Relaxed structures from a DFT study of Al substituting for Ir at the asymmetric 52.2° grain boundary (3 -4 0)/(2 -11 10) (Σ75) in CsCl-type IrAl

They can include metastable forms and reference structures, such as a clean host or a free molecule. Learned potentials proposed many of the starting structures, and made any amorphous part.

A form of the boundary (Al175Ir143), relaxed in r2SCAN:
318
Lattice="8.9808 0 0.0046 -2.9936 14.968 -0.0112 -1.3741 -1.7284 33.5521" pbc="T T T"
Ir 1.494 -0.001 0
Ir 4.49 0 0.005
Ir 7.487 0.001 0.005
Al 0.005 12.861 0.279
Al 2.994 12.864 0.275
Al 5.984 12.866 0.261
Ir 4.494 10.782 0.547
Ir -1.497 10.765 0.575
Ir 1.499 10.755 0.571
Al -0.007 8.66 0.89
Al 3 8.668 0.882
Al 5.99 8.669 0.871
Ir 1.5 6.584 1.222
Ir 4.494 6.602 1.187
Ir 7.479 6.582 1.212
Al 0 4.495 1.533
Al 2.989 4.494 1.515
Al 5.989 4.494 1.491
Ir 1.507 2.382 1.824
Ir 4.489 2.371 1.782
Ir 7.475 2.394 1.793
Al 0.002 0.291 2.096
Al 2.992 0.276 2.066
Al 5.985 0.28 2.088
Ir 1.497 13.127 2.357
Ir -1.498 13.156 2.353
Ir 4.496 13.162 2.353
Al -0.003 11.041 2.685
Al 3.002 11.06 2.665
Al 5.993 11.051 2.654
Ir -1.499 8.943 2.988
Ir 1.493 8.957 2.982
Ir 4.504 8.968 2.964
Al 0.013 6.865 3.362
Al 3.046 6.883 3.413
Al 5.915 6.889 3.432
Ir 4.505 4.775 3.532
Ir 1.5 4.789 3.6
Ir 7.457 4.777 3.584
Al -0.008 2.69 3.893
Al 3.094 2.687 4.005
Al 5.913 2.692 3.963
Ir 4.46 0.529 4.129
Ir 7.484 0.579 4.137
Ir 1.525 0.554 4.156
Al -0.006 13.404 4.484
Al 3.018 13.44 4.501
Al 6.001 13.447 4.49
Ir -1.513 11.311 4.741
Ir 4.523 11.333 4.735
Ir 1.514 11.343 4.76
Al 3.016 9.247 4.996
Al -0.036 9.218 5.159
Al 5.973 9.188 5.209
Ir -1.506 7.153 5.443
Ir 1.539 7.062 5.509
Al 3.169 5.069 5.608
Al 5.888 5.032 5.716
Al -0.082 5.071 5.708
Ir 1.528 3.011 5.927
Ir 7.464 2.896 5.976
Al 5.761 1.001 6.13
Al 0.152 0.895 6.216
Al 2.979 0.836 6.388
Ir -1.46 13.713 6.601
Ir 1.489 13.665 6.597
Ir 4.535 13.863 6.569
Al -0.089 11.466 6.821
Al 3.13 11.561 6.82
Al 5.938 11.672 6.857
Al 3.632 7.751 7.121
Ir 1.603 9.459 7.094
Al 3.259 3.129 7.647
Al 6.239 6.967 7.602
Al -0.253 7.849 7.631
Ir 4.35 5.419 7.847
Al 1.782 5.674 7.807
Al -0.041 3.403 7.918
Al 7.329 1.101 8.106
Al 6.129 3.671 8.066
Ir 4.705 1.052 8.415
Al 2.914 13.703 8.533
Al 6.3 9.6 8.566
Ir 3.843 10.102 8.824
Al -2.532 14.437 8.781
Al 1.419 11.061 8.947
Ir -1.537 11.863 8.917
Al 0.207 13.727 8.984
Al 2.111 8.32 9.258
Al 4.984 12.298 9.509
Al 2.452 1.308 9.708
Ir 0.013 1.842 9.801
Ir -1.774 7.668 9.809
Ir 3.927 3.38 9.977
Al 1.424 3.936 10.073
Ir -1.194 4.479 10.052
Al 5.464 5.523 10.149
Ir 7.263 -0.318 10.231
Ir 2.805 6.103 10.198
Al 6.403 2.174 10.29
Al 0.327 6.562 10.319
Al 4.524 8.154 10.476
Al -0.664 9.734 10.715
Ir 5.809 10.345 10.923
Al 3.137 10.847 11.055
Ir 0.723 11.812 11.083
Al -1.755 12.515 11.292
Al 2.293 13.816 11.362
Ir 2.813 -0.428 11.555
Al 0.31 0.204 11.658
Al 4.323 1.619 11.856
Ir 1.869 2.323 12.008
Al -0.647 2.976 12.032
Ir 5.836 3.747 12.158
Al 3.35 4.451 12.198
Al -1.68 5.859 12.244
Ir 0.852 5.121 12.307
Al 2.3 7.323 12.401
Ir 4.791 6.543 12.476
Ir -0.192 7.907 12.628
Al 6.325 8.574 12.692
Ir 3.82 9.313 12.883
Al 1.279 9.984 12.862
Ir -1.225 10.707 13.084
Al 5.243 11.496 13.092
Ir 2.774 12.103 13.275
Al 4.29 14.235 13.287
Al 0.285 12.817 13.414
Ir -2.217 13.507 13.548
Ir 4.836 -0.069 13.717
Al 2.335 0.616 13.84
Ir -0.156 1.323 13.944
Al 6.36 1.973 13.877
Ir 3.84 2.731 14.137
Al 1.337 3.423 14.227
Ir -1.15 4.129 14.295
Al 5.311 4.831 14.384
Ir 2.806 5.526 14.504
Al 0.31 6.226 14.547
Ir 6.782 6.896 14.664
Al 4.303 7.613 14.754
Ir 1.804 8.308 14.833
Al -0.702 8.994 14.938
Ir 5.806 9.704 15.062
Al 3.299 10.401 15.13
Ir 0.768 11.078 15.256
Al -1.705 11.796 15.394
Ir 4.783 12.505 15.445
Al 2.305 13.19 15.547
Ir -0.192 13.891 15.716
Al 0.316 -0.373 15.816
Ir 6.826 0.327 15.849
Al 4.335 1.032 15.984
Ir 1.851 1.732 16.132
Al -0.665 2.417 16.204
Ir 5.832 3.128 16.262
Al 3.329 3.833 16.403
Ir 0.827 4.518 16.501
Al -1.672 5.208 16.584
Ir 4.813 5.916 16.695
Al 2.315 6.609 16.769
Ir -0.2 7.323 16.851
Al 6.285 8.031 16.962
Ir 3.786 8.721 17.044
Al 1.284 9.406 17.143
Ir -1.219 10.111 17.283
Al 5.278 10.822 17.342
Ir 2.762 11.507 17.414
Al 0.278 12.208 17.561
Ir -2.213 12.913 17.696
Al 4.297 13.612 17.73
Ir 4.805 -0.652 17.83
Al 2.308 0.049 17.998
Ir -0.17 0.735 18.101
Al 6.318 1.444 18.151
Ir 3.845 2.161 18.289
Al 1.315 2.838 18.415
Ir -1.193 3.536 18.484
Al 5.315 4.246 18.608
Ir 2.809 4.932 18.712
Al 0.31 5.627 18.791
Ir -2.169 6.344 18.882
Al 4.303 7.013 18.998
Ir 1.807 7.714 19.042
Al -0.698 8.409 19.161
Ir 5.763 9.11 19.251
Al 3.276 9.816 19.318
Ir 0.773 10.509 19.408
Ir 4.769 11.916 19.602
Al -1.747 11.266 19.668
Al 2.278 12.624 19.706
Ir -0.223 13.308 19.829
Ir 6.83 -0.268 19.997
Al 4.328 0.423 20.131
Al 0.323 -0.995 20.259
Ir 1.839 1.137 20.271
Al -0.63 1.744 20.454
Ir 5.838 2.533 20.462
Al 3.334 3.255 20.683
Ir 0.793 3.926 20.662
Al -1.712 4.665 20.853
Ir 4.805 5.333 20.917
Al 2.313 5.917 21.145
Ir -0.178 6.697 21.069
Ir 3.761 8.118 21.238
Al 6.293 7.38 21.301
Al 1.264 8.789 21.347
Ir -1.223 9.492 21.388
Al 5.26 10.263 21.513
Ir 2.744 10.916 21.537
Al 0.29 11.621 21.69
Al 4.303 13.036 21.888
Ir 1.8 13.668 21.991
Al 2.32 -0.577 22.183
Al 6.368 0.724 22.254
Ir 3.89 1.427 22.462
Al 1.476 2.392 22.49
Ir -1.196 2.895 22.623
Al 5.277 3.506 22.831
Al 0.089 5.085 23.069
Al 4.286 6.678 23.227
Ir 1.808 7.137 23.348
Al -1.79 11.066 23.256
Ir -2.65 13.557 23.314
Al -0.85 7.717 23.397
Ir 5.807 8.76 23.494
Al 3.189 9.303 23.472
Ir 0.686 9.86 23.568
Ir 6.387 5.571 23.737
Ir 4.6 11.397 23.744
Al 2.161 11.932 23.838
Al -0.371 0.941 24.037
Al 2.502 4.92 24.287
Al 4.406 -0.487 24.561
Ir 6.15 1.377 24.629
Al 3.194 2.179 24.598
Ir 0.77 3.138 24.722
Al 7.145 -1.197 24.764
Al 1.7 -0.464 25.013
Al -1.686 3.64 24.98
Ir -0.092 12.187 25.131
Al -2.716 12.138 25.439
Al -1.516 9.569 25.479
Al 4.654 9.837 25.627
Al 2.831 7.566 25.739
Ir 0.263 7.821 25.699
Al 4.867 5.391 25.914
Al -1.626 6.272 25.943
Al 1.354 10.111 25.899
Al 0.981 5.488 26.424
Ir 3.01 3.78 26.452
Al -1.325 1.567 26.688
Al 1.483 1.678 26.726
Al 4.702 1.773 26.725
Ir 6.073 -0.474 26.945
Ir 3.124 -0.425 26.948
Ir 0.078 -0.623 26.976
Al 1.635 12.403 27.157
Al 4.461 12.345 27.329
Al -1.148 12.239 27.415
Ir 3.086 10.228 27.618
Ir -2.851 10.344 27.57
Al -1.274 8.207 27.83
Al 4.695 8.168 27.838
Al 1.444 8.171 27.937
Ir 3.074 6.177 28.036
Ir 6.119 6.086 28.103
Al -1.36 4.051 28.337
Al 4.649 4.021 28.387
Al 1.597 3.993 28.55
Ir 0.09 1.907 28.811
Ir 3.099 1.897 28.786
Ir 6.126 1.929 28.804
Al 1.595 -0.2 29.044
Al -1.388 -0.208 29.055
Al 4.62 -0.164 29.061
Ir -2.871 12.661 29.409
Ir 0.153 12.711 29.416
Ir 3.088 12.685 29.39
Al 1.519 10.553 29.54
Al -1.3 10.547 29.582
Al 4.621 10.549 29.653
Ir 3.113 8.451 29.945
Ir -2.844 8.463 29.962
Ir 0.108 8.465 30.014
Al -1.302 6.35 30.113
Al 1.567 6.357 30.133
Al 4.6 6.374 30.183
Ir 0.109 4.271 30.582
Ir 3.12 4.283 30.563
Ir 6.112 4.296 30.558
Al -1.38 2.189 30.892
Al 1.611 2.18 30.881
Al 4.616 2.199 30.86
Ir 0.117 0.078 31.193
Ir 3.116 0.112 31.189
Ir 6.111 0.084 31.193
Al 4.611 12.948 31.45
Al -1.372 12.959 31.457
Al 1.622 12.964 31.48
Ir 3.106 10.857 31.721
Ir -2.862 10.846 31.752
Ir 0.124 10.868 31.764
Al 1.624 8.746 32.03
Al 4.613 8.745 32.013
Al -1.376 8.746 32.054
Ir -2.866 6.657 32.333
Ir 3.113 6.655 32.323
Ir 0.119 6.637 32.359
Al -1.377 4.571 32.675
Al 1.613 4.571 32.664
Al 4.62 4.579 32.656
Ir 0.12 2.458 32.998
Ir 3.115 2.484 32.975
Ir 6.11 2.475 32.97
Al -1.371 0.374 33.284
Al 1.619 0.376 33.271
Al 4.608 0.379 33.266
